Relaxed structures from a DFT study of CH adsorbed on Ru(0001) precovered with 3.9 CN per nm²

They can include metastable forms and reference structures, such as a clean host or a free molecule. Learned potentials proposed many of the starting structures, and made any amorphous part.

A slab (C5HN4Ru64), relaxed in rev-vdW-DF2 with the first 32 atoms held:
74
Lattice="10.8425 0 0 -5.4212 9.3898 0 0 0 22.5" pbc="T T F"
Ru 0 1.565 6
Ru 2.711 1.565 6
Ru 5.421 1.565 6
Ru 8.132 1.565 6
Ru -1.355 3.912 6
Ru 1.355 3.912 6
Ru 4.066 3.912 6
Ru 6.777 3.912 6
Ru -2.711 6.26 6
Ru 0 6.26 6
Ru 2.711 6.26 6
Ru 5.421 6.26 6
Ru -4.066 8.607 6
Ru -1.355 8.607 6
Ru 1.355 8.607 6
Ru 4.066 8.607 6
Ru 1.355 0.783 8.138
Ru 4.066 0.783 8.138
Ru 6.777 0.783 8.138
Ru 9.487 0.783 8.138
Ru 0 3.13 8.138
Ru 2.711 3.13 8.138
Ru 5.421 3.13 8.138
Ru 8.132 3.13 8.138
Ru -1.355 5.477 8.138
Ru 1.355 5.477 8.138
Ru 4.066 5.477 8.138
Ru 6.777 5.477 8.138
Ru -2.711 7.825 8.138
Ru 0 7.825 8.138
Ru 2.711 7.825 8.138
Ru 5.421 7.825 8.138
Ru -2.701 6.265 10.249
Ru 4.071 8.604 10.247
Ru 0.007 1.565 10.262
Ru 2.728 1.573 10.292
Ru 5.418 1.571 10.256
Ru 8.142 1.576 10.271
Ru -1.349 3.906 10.264
Ru 1.361 3.917 10.262
Ru 4.074 3.922 10.275
Ru 6.766 3.907 10.282
Ru -0.003 6.272 10.278
Ru 2.715 6.253 10.266
Ru 5.431 6.252 10.259
Ru -4.059 8.617 10.274
Ru -1.354 8.603 10.269
Ru 1.363 8.592 10.258
Ru 1.392 0.772 12.319
Ru 6.795 0.755 12.315
Ru -0.014 3.086 12.345
Ru 8.158 3.115 12.323
Ru -1.376 5.459 12.338
Ru 6.811 5.455 12.345
Ru 0.033 7.824 12.323
Ru 2.719 7.777 12.348
Ru 5.408 7.797 12.341
Ru 4.062 0.71 12.359
Ru 9.489 0.804 12.365
Ru 1.327 5.524 12.373
Ru 4.084 5.516 12.379
Ru -2.72 7.855 12.372
Ru 2.646 3.096 12.454
Ru 5.46 3.105 12.481
C 4.072 3.975 13.615
C 5.537 1.646 13.809
C 1.194 4.208 13.827
C -2.7 6.522 13.824
C 4.069 8.853 13.812
N -2.731 5.36 14.248
N 4.042 7.693 14.247
N 5.389 0.501 14.252
N 1.225 3.046 14.265
H 3.973 4.02 14.71

A slab (C5HN4Ru64), relaxed in rev-vdW-DF2 with the first 32 atoms held:
74
Lattice="10.8425 0 0 -5.4212 9.3898 0 0 0 22.5" pbc="T T F"
Ru 0 1.565 6
Ru 2.711 1.565 6
Ru 5.421 1.565 6
Ru 8.132 1.565 6
Ru -1.355 3.912 6
Ru 1.355 3.912 6
Ru 4.066 3.912 6
Ru 6.777 3.912 6
Ru -2.711 6.26 6
Ru 0 6.26 6
Ru 2.711 6.26 6
Ru 5.421 6.26 6
Ru -4.066 8.607 6
Ru -1.355 8.607 6
Ru 1.355 8.607 6
Ru 4.066 8.607 6
Ru 1.355 0.783 8.138
Ru 4.066 0.783 8.138
Ru 6.777 0.783 8.138
Ru 9.487 0.783 8.138
Ru 0 3.13 8.138
Ru 2.711 3.13 8.138
Ru 5.421 3.13 8.138
Ru 8.132 3.13 8.138
Ru -1.355 5.477 8.138
Ru 1.355 5.477 8.138
Ru 4.066 5.477 8.138
Ru 6.777 5.477 8.138
Ru -2.711 7.825 8.138
Ru 0 7.825 8.138
Ru 2.711 7.825 8.138
Ru 5.421 7.825 8.138
Ru 1.359 3.898 10.22
Ru -1.356 8.61 10.225
Ru 4.078 8.615 10.228
Ru 0.004 1.562 10.27
Ru 2.722 1.555 10.269
Ru 5.423 1.563 10.254
Ru 8.137 1.564 10.28
Ru -1.342 3.906 10.267
Ru 4.065 3.922 10.271
Ru 6.782 3.913 10.26
Ru -2.704 6.269 10.255
Ru 0.016 6.266 10.288
Ru 2.703 6.264 10.297
Ru 5.425 6.26 10.266
Ru -4.058 8.611 10.278
Ru 1.368 8.597 10.277
Ru 4.088 0.73 12.346
Ru 1.388 0.776 12.33
Ru -0.018 3.091 12.336
Ru 2.719 3.103 12.327
Ru 8.165 3.116 12.314
Ru -1.387 5.438 12.341
Ru 4.124 5.445 12.32
Ru 6.77 5.442 12.348
Ru 5.407 7.799 12.333
Ru 6.764 0.795 12.353
Ru 9.481 0.812 12.363
Ru 5.412 3.163 12.362
Ru -2.702 7.848 12.369
Ru 0.057 7.797 12.386
Ru 1.351 5.485 12.532
Ru 2.702 7.764 12.51
C 5.412 1.84 13.82
C 1.359 3.969 13.797
C -2.719 6.502 13.806
C 1.286 7.06 13.774
C 4.148 8.906 13.827
N 1.352 2.801 14.217
N -2.741 5.34 14.236
N 5.371 0.702 14.294
N 4.188 7.741 14.255
H 1.29 7.119 14.872

A slab (C5HN4Ru64), relaxed in rev-vdW-DF2 with the first 32 atoms held:
74
Lattice="10.8425 0 0 -5.4212 9.3898 0 0 0 22.5" pbc="T T F"
Ru 0 1.565 6
Ru 2.711 1.565 6
Ru 5.421 1.565 6
Ru 8.132 1.565 6
Ru -1.355 3.912 6
Ru 1.355 3.912 6
Ru 4.066 3.912 6
Ru 6.777 3.912 6
Ru -2.711 6.26 6
Ru 0 6.26 6
Ru 2.711 6.26 6
Ru 5.421 6.26 6
Ru -4.066 8.607 6
Ru -1.355 8.607 6
Ru 1.355 8.607 6
Ru 4.066 8.607 6
Ru 1.355 0.783 8.138
Ru 4.066 0.783 8.138
Ru 6.777 0.783 8.138
Ru 9.487 0.783 8.138
Ru 0 3.13 8.138
Ru 2.711 3.13 8.138
Ru 5.421 3.13 8.138
Ru 8.132 3.13 8.138
Ru -1.355 5.477 8.138
Ru 1.355 5.477 8.138
Ru 4.066 5.477 8.138
Ru 6.777 5.477 8.138
Ru -2.711 7.825 8.138
Ru 0 7.825 8.138
Ru 2.711 7.825 8.138
Ru 5.421 7.825 8.138
Ru 8.136 1.561 10.247
Ru -4.066 8.597 10.249
Ru 0.011 1.562 10.263
Ru 2.706 1.578 10.286
Ru 5.423 1.557 10.262
Ru -1.351 3.913 10.268
Ru 1.352 3.902 10.28
Ru 4.064 3.924 10.261
Ru 6.792 3.915 10.27
Ru 2.712 6.243 10.287
Ru -2.72 6.257 10.268
Ru -0.002 6.251 10.262
Ru 5.432 6.261 10.261
Ru -1.345 8.608 10.272
Ru 1.358 8.602 10.259
Ru 4.064 8.594 10.274
Ru 1.382 0.756 12.341
Ru 4.09 0.774 12.32
Ru 9.505 0.803 12.341
Ru 5.425 3.122 12.328
Ru 6.809 5.45 12.319
Ru -2.707 7.846 12.336
Ru 0.037 7.845 12.344
Ru 2.734 7.804 12.319
Ru 6.761 0.765 12.357
Ru -0.037 3.089 12.379
Ru 2.787 3.089 12.443
Ru 8.17 3.149 12.357
Ru -1.419 5.479 12.373
Ru 1.358 5.545 12.449
Ru 4.105 5.542 12.384
Ru 5.393 7.807 12.376
C 1.334 3.85 13.572
C 7.918 1.437 13.807
C 4.22 4.209 13.83
C -0.338 6.236 13.83
C -4.277 8.474 13.821
N 8.917 2.024 14.246
N -3.29 9.086 14.246
N 4.178 3.047 14.263
N 0.682 6.789 14.27
H 1.305 3.875 14.675

A slab (C5HN4Ru64), relaxed in rev-vdW-DF2 with the first 32 atoms held:
74
Lattice="10.8425 0 0 -5.4212 9.3898 0 0 0 22.5" pbc="T T F"
Ru 0 1.565 6
Ru 2.711 1.565 6
Ru 5.421 1.565 6
Ru 8.132 1.565 6
Ru -1.355 3.912 6
Ru 1.355 3.912 6
Ru 4.066 3.912 6
Ru 6.777 3.912 6
Ru -2.711 6.26 6
Ru 0 6.26 6
Ru 2.711 6.26 6
Ru 5.421 6.26 6
Ru -4.066 8.607 6
Ru -1.355 8.607 6
Ru 1.355 8.607 6
Ru 4.066 8.607 6
Ru 1.355 0.783 8.138
Ru 4.066 0.783 8.138
Ru 6.777 0.783 8.138
Ru 9.487 0.783 8.138
Ru 0 3.13 8.138
Ru 2.711 3.13 8.138
Ru 5.421 3.13 8.138
Ru 8.132 3.13 8.138
Ru -1.355 5.477 8.138
Ru 1.355 5.477 8.138
Ru 4.066 5.477 8.138
Ru 6.777 5.477 8.138
Ru -2.711 7.825 8.138
Ru 0 7.825 8.138
Ru 2.711 7.825 8.138
Ru 5.421 7.825 8.138
Ru 8.15 1.584 10.239
Ru -2.699 6.268 10.25
Ru 0.006 1.563 10.262
Ru 2.72 1.577 10.294
Ru 5.42 1.565 10.273
Ru -1.354 3.911 10.265
Ru 1.369 3.916 10.269
Ru 4.071 3.908 10.282
Ru 6.771 3.899 10.266
Ru 5.426 6.248 10.269
Ru -0.004 6.263 10.274
Ru 2.709 6.252 10.266
Ru -4.061 8.615 10.275
Ru -1.354 8.599 10.262
Ru 1.368 8.6 10.272
Ru 4.06 8.61 10.254
Ru 1.371 0.774 12.32
Ru -0.005 3.089 12.343
Ru 8.119 3.105 12.321
Ru 6.796 5.445 12.332
Ru -1.384 5.455 12.337
Ru 5.396 7.803 12.338
Ru 4.046 0.705 12.355
Ru 6.778 0.825 12.352
Ru 9.481 0.814 12.364
Ru 5.492 3.096 12.389
Ru 1.324 5.524 12.371
Ru 4.074 5.52 12.382
Ru -2.73 7.838 12.359
Ru -0.007 7.831 12.35
Ru 2.732 7.763 12.358
Ru 2.658 3.083 12.461
C 4.149 3.906 13.573
C 1.213 4.209 13.827
C -2.751 6.493 13.816
C 4.074 8.869 13.815
C 5.705 0.171 13.86
N 1.242 3.047 14.264
N -2.713 5.346 14.269
N 4.06 7.711 14.254
N -0.664 8.988 14.372
H 4.128 3.973 14.675
